Relaxed crystal structures

RbHoCdSe3 (Cmcm), relaxed in r2SCAN+rVV10:
{"group": "Cmcm", "cell": {"a": 4.211, "b": 15.105, "c": 10.99}, "sites": [["Rb", "4c", 0, 0.2549, 0.25], ["Ho", "4a", 0, 0, 0], ["Cd", "4c", 0, 0.5419, 0.25], ["Se", "4c", 0, 0.9344, 0.25], ["Se", "8f", 0, 0.374, 0.5452]]}

Hg2Cd3SeS4 (I-4m2), relaxed in r2SCAN+rVV10:
{"group": "I-4m2", "cell": {"a": 4.186, "c": 29.56}, "sites": [["Hg", "4e", 0, 0, 0.1953], ["Cd", "2a", 0, 0, 0], ["Cd", "4e", 0, 0, 0.4029], ["Se", "2c", 0, 0.5, 0.25], ["S", "4f", 0, 0.5, 0.0486], ["S", "4f", 0, 0.5, 0.6455]]}

Hg2Cd3SeS4 (Cm), relaxed in r2SCAN+rVV10:
{"group": "Cm", "cell": {"a": 13.863, "b": 4.189, "c": 10.248, "beta": 119.57}, "sites": [["Hg", "2a", 0, 0, 0], ["Hg", "2a", 0.3893, 0, 0.5761], ["Cd", "2a", 0.2056, 0, 0.7919], ["Cd", "2a", 0.5947, 0, 0.3924], ["Cd", "2a", 0.7949, 0, 0.186], ["Se", "2a", -0.0012, 0, 0.7407], ["S", "2a", 0.1923, 0, 0.5367], ["S", "2a", 0.3935, 0, 0.3299], ["S", "2a", 0.6001, 0, 0.1484], ["S", "2a", 0.7977, 0, 0.9404]]}
